CdZrTeO6 (P312)

This crystal was modelled from CaZrTeO6 (P312; itself a constructed crystal) by replacing Ca by Cd.

Method
Our DFT code relaxed the cell in HSE06, with our DFT code's soft PAW datasets, plane waves to 420 eV, Gaussian smearing of 0.02 eV. A copy was also relaxed with r2SCAN (our DFT code), the machine-learned potential MACE-MPA-0 and TM (VASP).

Computing times, on virtual CPUs of a shared AMD EPYC server
Method | k-points | One run
HSE06 (our DFT code) | 6×6×5 | 89 s on 2 CPUs
r2SCAN (our DFT code) | 6×6×5 | 37 s on 1 CPU
TM (VASP) | 6×6×5 | not given
SCAN (VASP) | 6×6×5 | not given
HISS (our DFT code) | 4×4×4 | 94 s on 1 CPU
HSE06+BSE (VASP) | 6×6×6 | not given
MACE-MPA-0 | n/a | under 1 s on 1 CPU
One run is the wall time to compute the 9-atom cell from scratch, at fixed geometry with those k-points, plus any analysis of its bands, orbitals and charges, which differs between methods. Semilocal runs correct the energies, forces and stresses of HISS (our DFT code) for a coarse k-mesh, and a single run's time leaves them out. The time of a method with +BSE in its name includes its semilocal bands and screening, but not the run whose gap it borrows.

Spin-orbit coupling is left out of the properties listed below, though the crystal holds Te. TM is Tao and Mo's meta-GGA, which comes from an expansion of the density matrix. TM typically makes a semiconductor's gap 1.0 eV too narrow.

Structure
The crystal is trigonal (P312). Its primitive cell in POSCAR format:
CdZrTeO6
1.0
5.3548 0 0
-2.6774 4.6374 0
0 0 4.7895
O Cd Zr Te
6 1 1 1
Direct
0.377 0.024 0.7204
0.976 0.353 0.7204
0.647 0.623 0.7204
0.976 0.623 0.2796
0.647 0.024 0.2796
0.377 0.353 0.2796
0 0 0
0.3333 0.6667 0.5
0.6667 0.3333 0.5

Zr has 6 O at 2.09 Å; Cd has 6 O at 2.37 Å; Te has 6 O at 1.92 Å.

Properties
Property | HSE06 | r2SCAN | MACE-MPA-0 | TM
Band gap (eV) | 3.81 | 2.61 | n/a | 2.04
Formation energy (eV/atom) | −1.846 | −1.984 | −1.948 | −1.926
Volume per atom (Å³) | 13.22 | 13.17 | 13.76 | 13.19
Bulk modulus (GPa) | n/a | n/a | 92 | n/a
Harmonic-mean electron mass (m_e) | n/a | 0.375 | n/a | 0.346
Harmonic-mean hole mass (m_e) | n/a | 2.88 | n/a | n/a

In HSE06 the gap is indirect. LDA in our DFT code disagrees on the bulk modulus, giving 129 GPa. The hybrid HISS in our DFT code disagrees on the bulk modulus, giving 126 GPa. Excitons were added by the Bethe-Salpeter equation (HSE06+BSE, in VASP), on r2SCAN bands moved rigidly to the gap of HSE06. The equation's k-mesh and limited bands can put its refractive index 5% off, or 10% near the absorption edge. HSE06's gap is often 1 to 3 eV too narrow in a wide-gap crystal, and about 1 eV in a thin film, which puts the excitons too low by as much, and an index up to 15% too high. In HSE06+BSE, the mean refractive index at 589 nm is 2.06.

Stability
At 0 K, HSE06 finds no imaginary vibration at the zone centre.